Relaxed structures from a DFT study of a free-standing 1.75 nm thick (100) film of CoSi (P213); 32 atomic layers, both faces Co/Si-terminated and cut 1.32 Å above the next Co/Si layer

They can include metastable forms, forms that only their symmetry keeps from distorting, and reference structures, such as a clean host or a free molecule. Many lattices were held, and may come from another functional.

A film (16 Co and 16 Si atoms), relaxed in PBEsol:
32
Lattice="4.3833 0 0 0 4.3833 0 0 0 31.7" pbc="T T F"
Si 3.585 3.784 7.508
Co 2.944 1.625 7.676
Si 1.433 2.855 8.731
Co 0.658 0.622 8.826
Si 2.882 0.676 9.683
Co 3.778 2.819 9.766
Si 0.705 1.48 11.044
Co 1.556 3.72 10.981
Co 2.832 1.544 11.921
Si 3.693 3.691 11.874
Co 0.638 0.631 13.196
Si 1.505 2.872 13.242
Si 2.878 0.681 14.065
Co 3.745 2.826 14.113
Si 0.687 1.501 15.44
Co 1.552 3.74 15.392
Co 2.831 1.548 16.308
Si 3.696 3.692 16.26
Co 0.638 0.634 17.587
Si 1.505 2.873 17.635
Si 2.878 0.681 18.458
Co 3.745 2.823 18.504
Si 0.691 1.499 19.826
Co 1.552 3.736 19.779
Co 2.827 1.528 20.719
Si 3.679 3.671 20.656
Co 0.606 0.627 21.934
Si 1.502 2.868 22.017
Co 3.725 2.814 22.874
Si 2.951 0.663 22.969
Co 1.439 3.817 24.024
Si 0.798 1.592 24.192

A film (16 Co and 16 Si atoms), relaxed in r2SCAN:
32
Lattice="4.3833 0 0 0 4.3833 0 0 0 31.7" pbc="T T F"
Si 3.58 3.799 7.517
Co 2.943 1.643 7.681
Si 1.432 2.863 8.735
Co 0.657 0.625 8.838
Si 2.877 0.674 9.686
Co 3.778 2.814 9.77
Co 1.555 3.721 10.985
Si 0.703 1.48 11.051
Co 2.831 1.541 11.925
Si 3.692 3.691 11.879
Co 0.639 0.626 13.199
Si 1.508 2.866 13.245
Si 2.878 0.675 14.068
Co 3.747 2.82 14.115
Si 0.686 1.495 15.439
Co 1.553 3.734 15.393
Co 2.831 1.542 16.307
Si 3.697 3.687 16.261
Co 0.637 0.629 17.585
Si 1.505 2.866 17.632
Si 2.875 0.675 18.455
Co 3.744 2.817 18.501
Si 0.691 1.499 19.821
Co 1.552 3.733 19.775
Si 3.681 3.672 20.649
Co 2.828 1.529 20.715
Co 0.606 0.622 21.93
Si 1.506 2.866 22.014
Co 3.727 2.816 22.862
Si 2.952 0.671 22.965
Co 1.441 3.834 24.019
Si 0.803 1.608 24.183

A film (16 Co and 16 Si atoms, net moment 5.2 μB), relaxed in r2SCAN:
32
Lattice="4.3833 0 0 0 4.3833 0 0 0 31.7" pbc="T T F"
Si 3.505 3.788 7.468
Co 2.949 1.605 7.621
Si 1.439 2.849 8.729
Co 0.649 0.602 8.82
Si 2.87 0.664 9.671
Co 3.783 2.817 9.782
Si 0.705 1.48 11.037
Co 1.561 3.723 10.984
Co 2.822 1.559 11.922
Si 3.702 3.701 11.879
Co 0.646 0.637 13.197
Si 1.509 2.876 13.254
Si 2.884 0.683 14.068
Co 3.748 2.83 14.114
Si 0.685 1.506 15.44
Co 1.554 3.746 15.393
Co 2.829 1.554 16.307
Si 3.699 3.698 16.26
Co 0.636 0.638 17.586
Si 1.5 2.875 17.632
Si 2.874 0.685 18.446
Co 3.738 2.829 18.503
Si 0.681 1.51 19.821
Co 1.561 3.75 19.778
Co 2.822 1.531 20.716
Si 3.678 3.672 20.663
Co 0.6 0.625 21.918
Si 1.513 2.856 22.029
Co 3.735 2.794 22.88
Si 2.944 0.658 22.971
Co 1.435 3.796 24.079
Si 0.879 1.596 24.232
